Relaxed structures from a DFT study of W (Im-3m); in hydrostatic tension

They can include metastable forms, forms that only their symmetry keeps from distorting, and reference structures, such as a clean host or a free molecule. Many lattices were held, and may come from another functional.

The crystal (W), relaxed in r2SCAN with its hydrostatic tensile strain held at 0.8%:
{"group": "Im-3m", "cell": {"a": 3.192}, "sites": [["W", "2a", 0, 0, 0]]}

The crystal (W), relaxed in r2SCAN with its hydrostatic tensile strain held at 2%:
{"group": "Im-3m", "cell": {"a": 3.23}, "sites": [["W", "2a", 0, 0, 0]]}

The crystal (W), relaxed in r2SCAN with its hydrostatic tensile strain held at 4%:
{"group": "Im-3m", "cell": {"a": 3.294}, "sites": [["W", "2a", 0, 0, 0]]}

The crystal (W), relaxed in r2SCAN with its hydrostatic tensile strain held at 6%:
{"group": "Im-3m", "cell": {"a": 3.357}, "sites": [["W", "2a", 0, 0, 0]]}

The crystal (W), relaxed in r2SCAN with its hydrostatic tensile strain held at 8%:
{"group": "Im-3m", "cell": {"a": 3.42}, "sites": [["W", "2a", 0, 0, 0]]}

The crystal (W), relaxed in r2SCAN with its hydrostatic tensile strain held at 10%:
{"group": "Im-3m", "cell": {"a": 3.484}, "sites": [["W", "2a", 0, 0, 0]]}

The crystal (W), relaxed in r2SCAN with its hydrostatic tensile strain held at 12%:
{"group": "Im-3m", "cell": {"a": 3.547}, "sites": [["W", "2a", 0, 0, 0]]}

The crystal (W), relaxed in r2SCAN with its hydrostatic tensile strain held at 14%:
{"group": "Im-3m", "cell": {"a": 3.61}, "sites": [["W", "2a", 0, 0, 0]]}

The crystal (W), relaxed in r2SCAN with its hydrostatic tensile strain held at 16%:
{"group": "Im-3m", "cell": {"a": 3.674}, "sites": [["W", "2a", 0, 0, 0]]}

The crystal (W), relaxed in r2SCAN with its hydrostatic tensile strain held at 18%:
{"group": "Im-3m", "cell": {"a": 3.737}, "sites": [["W", "2a", 0, 0, 0]]}

The crystal (W), relaxed in r2SCAN with its hydrostatic tensile strain held at 20%:
{"group": "Im-3m", "cell": {"a": 3.8}, "sites": [["W", "2a", 0, 0, 0]]}

The crystal (W), relaxed in PBEsol with its hydrostatic tensile strain held at 0.8%:
{"group": "Im-3m", "cell": {"a": 3.179}, "sites": [["W", "2a", 0, 0, 0]]}

The crystal (W), relaxed in PBEsol with its hydrostatic tensile strain held at 2%:
{"group": "Im-3m", "cell": {"a": 3.217}, "sites": [["W", "2a", 0, 0, 0]]}

The crystal (W), relaxed in PBEsol with its hydrostatic tensile strain held at 4%:
{"group": "Im-3m", "cell": {"a": 3.28}, "sites": [["W", "2a", 0, 0, 0]]}

The crystal (W), relaxed in PBEsol with its hydrostatic tensile strain held at 6%:
{"group": "Im-3m", "cell": {"a": 3.343}, "sites": [["W", "2a", 0, 0, 0]]}

The crystal (W), relaxed in PBEsol with its hydrostatic tensile strain held at 8%:
{"group": "Im-3m", "cell": {"a": 3.406}, "sites": [["W", "2a", 0, 0, 0]]}

The crystal (W), relaxed in PBEsol with its hydrostatic tensile strain held at 10%:
{"group": "Im-3m", "cell": {"a": 3.469}, "sites": [["W", "2a", 0, 0, 0]]}

The crystal (W), relaxed in PBEsol with its hydrostatic tensile strain held at 12%:
{"group": "Im-3m", "cell": {"a": 3.532}, "sites": [["W", "2a", 0, 0, 0]]}

The crystal (W), relaxed in PBEsol with its hydrostatic tensile strain held at 14%:
{"group": "Im-3m", "cell": {"a": 3.595}, "sites": [["W", "2a", 0, 0, 0]]}

The crystal (W), relaxed in PBEsol with its hydrostatic tensile strain held at 16%:
{"group": "Im-3m", "cell": {"a": 3.658}, "sites": [["W", "2a", 0, 0, 0]]}

The crystal (W), relaxed in PBEsol with its hydrostatic tensile strain held at 18%:
{"group": "Im-3m", "cell": {"a": 3.721}, "sites": [["W", "2a", 0, 0, 0]]}

The crystal (W), relaxed in PBEsol with its hydrostatic tensile strain held at 20%:
{"group": "Im-3m", "cell": {"a": 3.784}, "sites": [["W", "2a", 0, 0, 0]]}

The crystal (W), relaxed in RPBE with its hydrostatic tensile strain held at 0.8%:
{"group": "Im-3m", "cell": {"a": 3.221}, "sites": [["W", "2a", 0, 0, 0]]}

The crystal (W), relaxed in RPBE with its hydrostatic tensile strain held at 2%:
{"group": "Im-3m", "cell": {"a": 3.26}, "sites": [["W", "2a", 0, 0, 0]]}

The crystal (W), relaxed in RPBE with its hydrostatic tensile strain held at 4%:
{"group": "Im-3m", "cell": {"a": 3.324}, "sites": [["W", "2a", 0, 0, 0]]}

The crystal (W), relaxed in RPBE with its hydrostatic tensile strain held at 6%:
{"group": "Im-3m", "cell": {"a": 3.387}, "sites": [["W", "2a", 0, 0, 0]]}

The crystal (W), relaxed in RPBE with its hydrostatic tensile strain held at 8%:
{"group": "Im-3m", "cell": {"a": 3.451}, "sites": [["W", "2a", 0, 0, 0]]}

The crystal (W), relaxed in RPBE with its hydrostatic tensile strain held at 10%:
{"group": "Im-3m", "cell": {"a": 3.515}, "sites": [["W", "2a", 0, 0, 0]]}

The crystal (W), relaxed in RPBE with its hydrostatic tensile strain held at 12%:
{"group": "Im-3m", "cell": {"a": 3.579}, "sites": [["W", "2a", 0, 0, 0]]}

The crystal (W), relaxed in RPBE with its hydrostatic tensile strain held at 14%:
{"group": "Im-3m", "cell": {"a": 3.643}, "sites": [["W", "2a", 0, 0, 0]]}

The crystal (W), relaxed in RPBE with its hydrostatic tensile strain held at 16%:
{"group": "Im-3m", "cell": {"a": 3.707}, "sites": [["W", "2a", 0, 0, 0]]}

The crystal (W), relaxed in RPBE with its hydrostatic tensile strain held at 18%:
{"group": "Im-3m", "cell": {"a": 3.771}, "sites": [["W", "2a", 0, 0, 0]]}

The crystal (W), relaxed in RPBE with its hydrostatic tensile strain held at 20%:
{"group": "Im-3m", "cell": {"a": 3.835}, "sites": [["W", "2a", 0, 0, 0]]}
